Relaxed structures: R-3m RbHoO2(10-14) on Pnnm RuAs2(001)

4 cells of RbHoO2(10-14) on 3 of RuAs2(001), with [3-2-1-1] along [110]; the film is strained by −1.1% and −2.6% in the plane and +1.5% along its normal. The learned potential PET-MAD placed the film on the substrate, for up to three pairs of terminations. DFT then relaxed up to 6 Å on each side of the interface, with the rest of the substrate held and the rest of the film rigid, and the same atoms of each slab alone.

The interface (90 As, 32 Ho, 64 O, 32 Rb and 45 Ru atoms), relaxed in r2SCAN+rVV10:
263
Lattice="5.4274 6.1928 0 -10.8549 6.1928 0 0 0 56" pbc="T T F"
As 0.89 2.238 6.847
As -4.538 8.431 6.847
As 0.89 8.431 6.847
As -6.307 3.947 6.852
As -0.879 3.947 6.852
As -6.307 10.14 6.852
Ru -5.428 6.192 6.963
Ru -0.001 6.192 6.963
Ru 5.427 6.192 6.963
Ru -2.711 3.097 8.311
As -9.063 5.37 8.261
As -3.636 5.37 8.261
As 1.792 5.37 8.261
As -7.21 7.021 8.265
As -1.783 7.021 8.265
As 3.645 7.021 8.265
Ru -8.139 9.289 8.311
Ru -2.711 9.289 8.311
As 0.923 2.262 9.787
As -6.345 3.929 9.789
As -0.918 3.929 9.789
Ru -10.853 6.193 9.807
Ru -5.425 6.193 9.807
Ru 0.002 6.193 9.807
As -4.505 8.454 9.787
As 0.923 8.454 9.787
As -6.345 10.122 9.789
Ru -2.713 3.096 11.274
Ru 2.714 3.096 11.274
As -9.067 5.369 11.277
As -3.64 5.369 11.277
As 1.788 5.369 11.277
As -7.209 7.021 11.278
As -1.782 7.021 11.278
As 3.646 7.021 11.278
Ru -2.713 9.289 11.274
Ru 0 0 12.774
As 0.925 2.269 12.774
As -6.353 3.923 12.774
As -0.925 3.923 12.774
Ru -5.427 6.193 12.774
Ru 0 6.193 12.774
As -4.502 8.462 12.774
As 0.925 8.462 12.774
As -6.352 10.116 12.774
Ru -2.714 3.096 14.27
Ru 2.714 3.096 14.27
As -9.066 5.366 14.27
As -3.639 5.366 14.27
As 1.789 5.366 14.27
As -7.216 7.02 14.27
As -1.789 7.02 14.27
As 3.639 7.02 14.27
Ru -2.714 9.289 14.27
Ru 0 0 15.766
As 0.925 2.269 15.766
As -6.353 3.923 15.766
As -0.925 3.923 15.766
Ru -5.427 6.193 15.766
Ru 0 6.193 15.766
As -4.502 8.462 15.766
As 0.925 8.462 15.766
As -6.352 10.116 15.766
Ru -2.714 3.096 17.262
Ru 2.714 3.096 17.262
As -9.066 5.366 17.262
As -3.639 5.366 17.262
As 1.789 5.366 17.262
As -7.216 7.02 17.262
As -1.789 7.02 17.262
As 3.639 7.02 17.262
Ru -2.714 9.289 17.262
Ru 0 0 18.758
As 0.925 2.269 18.758
As -6.353 3.923 18.758
As -0.925 3.923 18.758
Ru -5.427 6.193 18.758
Ru 0 6.193 18.758
As -4.502 8.462 18.758
As 0.925 8.462 18.758
As -6.352 10.116 18.758
Ru -2.714 3.096 20.254
Ru 2.714 3.096 20.254
As -9.066 5.366 20.254
As -3.639 5.366 20.254
As 1.789 5.366 20.254
As -7.216 7.02 20.254
As -1.789 7.02 20.254
As 3.639 7.02 20.254
Ru -2.714 9.289 20.254
Ru 0 0 21.749
As 0.925 2.269 21.749
As -6.353 3.923 21.749
As -0.925 3.923 21.749
Ru -5.427 6.193 21.749
Ru 0 6.193 21.749
As -4.502 8.462 21.749
As 0.925 8.462 21.749
As -6.352 10.116 21.749
Ru -2.717 3.102 23.248
As -9.067 5.368 23.243
As 1.793 5.364 23.241
As -7.216 7.015 23.249
As -1.791 7.018 23.245
As 3.641 7.024 23.242
Ru -8.134 9.29 23.239
As -3.642 5.369 23.256
Ru -2.72 9.287 23.252
As -6.353 3.922 24.729
As -0.921 3.925 24.719
Ru -10.847 6.193 24.708
Ru -5.432 6.181 24.732
Ru -0.004 6.194 24.716
As -4.537 8.458 24.692
As 0.921 8.459 24.723
As 0.956 2.27 24.757
As -6.368 10.124 24.753
Ru -2.737 3.103 26.228
As 3.658 7.047 26.239
Ru -8.111 9.285 26.23
Ru -2.717 9.293 26.213
As 1.799 5.347 26.259
As -9.097 5.367 26.284
As -3.724 5.361 26.329
As -7.176 7.01 26.31
As -1.767 7.015 26.284
As -0.822 3.959 27.541
As -4.572 8.451 27.503
Ru 0.037 6.179 27.6
Ru 5.401 6.205 27.566
As 0.931 2.161 27.729
As -6.382 3.897 27.747
As 0.882 8.433 27.662
Ru -5.449 6.242 27.811
As -6.427 10.108 27.974
O -5.542 6.468 29.817
O -6.851 9.627 29.756
Rb -2.519 6.037 29.868
Rb -3.796 9.254 30.359
Rb -1.299 2.872 30.459
Ho -7.507 7.489 30.545
Ho 2.031 4.518 30.626
O 2.777 6.537 30.619
Rb -5.355 12.261 30.636
O -3.999 3.541 30.652
Ho -5.974 4.382 30.672
Ho 0.859 7.602 30.745
O 0.094 5.444 30.929
O 1.479 2.316 30.977
O -8.051 5.429 30.955
O -1.245 8.495 30.975
O -7.287 7.585 32.724
O 2.141 4.447 32.829
O -6.013 4.487 32.904
Rb -4.535 6.954 32.962
O 0.761 7.544 32.965
Ho 1.451 2.318 33.192
Rb -3.262 3.883 33.208
Ho -8.03 5.408 33.198
Ho 0.052 5.401 33.187
Rb 3.478 6.971 33.234
Ho -1.272 8.488 33.207
Rb -5.968 10.073 33.161
O -0.55 3.246 33.495
O -10.053 6.362 33.491
O -1.937 6.358 33.515
O -3.304 9.472 33.474
O 1.454 2.299 35.493
O -8.043 5.396 35.493
O 0.098 5.396 35.493
O -1.259 8.492 35.493
Ho -0.593 3.254 35.776
Rb -5.344 4.804 35.776
Rb 2.797 4.804 35.776
Ho -10.091 6.35 35.776
Ho -1.95 6.35 35.776
Rb -6.701 7.9 35.776
Rb 1.44 7.9 35.776
Ho -3.307 9.446 35.776
O -1.287 1.112 36.057
O -2.644 4.209 36.057
O -4.001 7.305 36.057
O -5.358 10.401 36.057
O -0.618 3.211 38.073
O -10.116 6.307 38.073
O -1.975 6.307 38.073
O -3.332 9.404 38.073
Ho -1.31 1.069 38.355
Rb 2.081 2.619 38.355
Ho -2.666 4.165 38.355
Rb -7.417 5.715 38.355
Rb 0.724 5.715 38.355
Ho -4.023 7.262 38.355
Rb -0.633 8.812 38.355
Ho -5.38 10.358 38.355
O -3.36 2.024 38.636
O -4.717 5.12 38.636
O 3.424 5.12 38.636
O -6.074 8.217 38.636
O -1.335 1.026 40.652
O -2.692 4.122 40.652
O -4.048 7.219 40.652
O -5.405 10.315 40.652
Ho -3.383 1.981 40.934
Rb 0.008 3.531 40.934
Ho -4.739 5.077 40.934
Ho 3.402 5.077 40.934
Rb -9.49 6.627 40.934
Rb -1.349 6.627 40.934
Ho -6.096 8.173 40.934
Rb -2.706 9.723 40.934
O -6.79 6.032 41.215
O 1.351 6.032 41.215
O -8.147 9.129 41.215
O -0.006 9.129 41.215
O -4.765 5.034 43.231
O 3.377 5.034 43.231
O -6.121 8.131 43.231
O 2.02 8.131 43.231
Rb -0.708 1.346 43.514
Rb -2.065 4.442 43.514
Ho -6.812 5.989 43.514
Ho 1.329 5.989 43.514
Rb -3.422 7.539 43.514
Ho -8.169 9.085 43.514
Ho -0.028 9.085 43.514
Rb -4.779 10.635 43.514
O 0.635 3.848 43.795
O -8.863 6.944 43.795
O -0.722 6.944 43.795
O -2.079 10.04 43.795
O -6.833 5.985 45.814
O 1.308 5.985 45.814
O -8.19 9.081 45.814
O -0.049 9.081 45.814
Ho 0.666 3.849 46.141
Ho -8.832 6.945 46.141
Ho -0.69 6.945 46.141
Ho -2.047 10.042 46.141
Rb -2.82 2.252 46.162
Rb -4.177 5.348 46.162
Rb 3.964 5.348 46.162
Rb -5.534 8.444 46.162
O -0.061 1.677 46.386
O -1.418 4.774 46.386
O -2.775 7.87 46.386
O -4.132 10.966 46.386
O 0.571 3.802 48.441
O -8.927 6.898 48.441
O -0.785 6.898 48.441
O -2.142 9.994 48.441
Ho -0.182 1.619 48.568
Ho -1.539 4.716 48.568
Ho -2.895 7.812 48.568
Ho -4.252 10.908 48.568
O -2.14 2.602 48.864
O -3.497 5.698 48.864
O 4.644 5.698 48.864
O -4.854 8.795 48.864
Rb -4.887 3.189 49.218
Rb -6.244 6.286 49.218
Rb 1.897 6.286 49.218
Rb -7.601 9.382 49.218

The strained slab of R-3m RbHoO2(10-14) alone (32 Ho, 64 O and 32 Rb atoms), relaxed in r2SCAN+rVV10:
128
Lattice="5.4274 6.1928 0 -10.8549 6.1928 0 0 0 33.6" pbc="T T F"
Rb -1.163 2.965 7.371
Rb -2.52 6.061 7.371
Rb -3.877 9.158 7.371
Rb -5.233 12.254 7.371
O -3.934 3.532 7.662
O -5.291 6.628 7.662
O 2.85 6.628 7.662
O -6.648 9.725 7.662
Ho -5.882 4.522 7.955
Ho 2.26 4.522 7.955
Ho -7.238 7.618 7.955
Ho 0.903 7.618 7.955
O 1.527 2.347 8.065
O -7.971 5.443 8.065
O 0.17 5.443 8.065
O -1.187 8.54 8.065
O -6.001 4.466 10.103
O 2.14 4.466 10.103
O -7.358 7.562 10.103
O 0.783 7.562 10.103
Ho 1.421 2.297 10.349
Rb -3.239 3.894 10.345
Ho -8.077 5.393 10.349
Ho 0.064 5.393 10.349
Rb -4.596 6.99 10.345
Rb 3.546 6.99 10.345
Ho -1.293 8.49 10.349
Rb -5.952 10.086 10.345
O -0.572 3.262 10.642
O -10.07 6.359 10.642
O -1.929 6.359 10.642
O -3.286 9.455 10.642
O 1.444 2.296 12.65
O -8.054 5.393 12.65
O 0.087 5.393 12.65
O -1.27 8.489 12.65
Ho -0.604 3.251 12.933
Rb -5.355 4.801 12.933
Rb 2.786 4.801 12.933
Ho -10.102 6.347 12.933
Ho -1.961 6.347 12.933
Rb -6.712 7.897 12.933
Rb 1.43 7.897 12.933
Ho -3.318 9.444 12.933
O -1.298 1.109 13.214
O -2.655 4.206 13.214
O -4.012 7.302 13.214
O -5.369 10.399 13.214
O -0.629 3.208 15.23
O -10.127 6.304 15.23
O -1.986 6.304 15.23
O -3.343 9.401 15.23
Ho -1.32 1.066 15.512
Rb 2.07 2.616 15.512
Ho -2.677 4.162 15.512
Rb -7.428 5.713 15.512
Rb 0.713 5.712 15.512
Ho -4.034 7.259 15.512
Rb -0.643 8.809 15.512
Ho -5.391 10.355 15.512
O -3.371 2.021 15.793
O -4.728 5.118 15.793
O 3.413 5.118 15.793
O -6.085 8.214 15.793
O -1.346 1.023 17.809
O -2.702 4.12 17.809
O -4.059 7.216 17.809
O -5.416 10.312 17.809
Ho -3.393 1.978 18.091
Rb -0.003 3.528 18.091
Ho -4.75 5.074 18.091
Ho 3.391 5.074 18.091
Rb -9.501 6.624 18.091
Rb -1.36 6.624 18.091
Ho -6.107 8.171 18.091
Rb -2.717 9.72 18.091
O -6.801 6.029 18.372
O 1.34 6.029 18.372
O -8.158 9.126 18.372
O -0.017 9.126 18.372
O -4.775 5.031 20.389
O 3.366 5.031 20.389
O -6.132 8.128 20.389
O 2.009 8.128 20.389
Rb -0.719 1.343 20.671
Rb -2.076 4.439 20.671
Ho -6.823 5.986 20.671
Ho 1.318 5.986 20.671
Rb -3.433 7.536 20.671
Ho -8.18 9.082 20.671
Ho -0.039 9.082 20.671
Rb -4.79 10.632 20.671
O 0.624 3.845 20.952
O -8.874 6.941 20.952
O -0.733 6.941 20.952
O -2.09 10.037 20.952
O -6.844 5.982 22.971
O 1.297 5.982 22.971
O -8.201 9.078 22.971
O -0.06 9.078 22.971
Rb -2.831 2.249 23.319
Ho 0.656 3.846 23.298
Rb -4.188 5.345 23.319
Rb 3.953 5.345 23.319
Ho -8.843 6.942 23.298
Ho -0.701 6.942 23.298
Rb -5.545 8.441 23.319
Ho -2.058 10.039 23.298
O -0.072 1.674 23.543
O -1.429 4.771 23.543
O -2.786 7.867 23.543
O -4.143 10.963 23.543
O 0.561 3.799 25.599
O -8.938 6.895 25.599
O -0.796 6.895 25.599
O -2.153 9.992 25.599
Ho -0.193 1.616 25.726
Ho -1.55 4.713 25.726
Ho -2.906 7.809 25.726
Ho -4.263 10.905 25.726
O -2.151 2.599 26.021
O -3.507 5.696 26.021
O 4.634 5.696 26.021
O -4.864 8.792 26.021
Rb -4.898 3.187 26.375
Rb -6.255 6.283 26.375
Rb 1.887 6.283 26.375
Rb -7.611 9.379 26.375
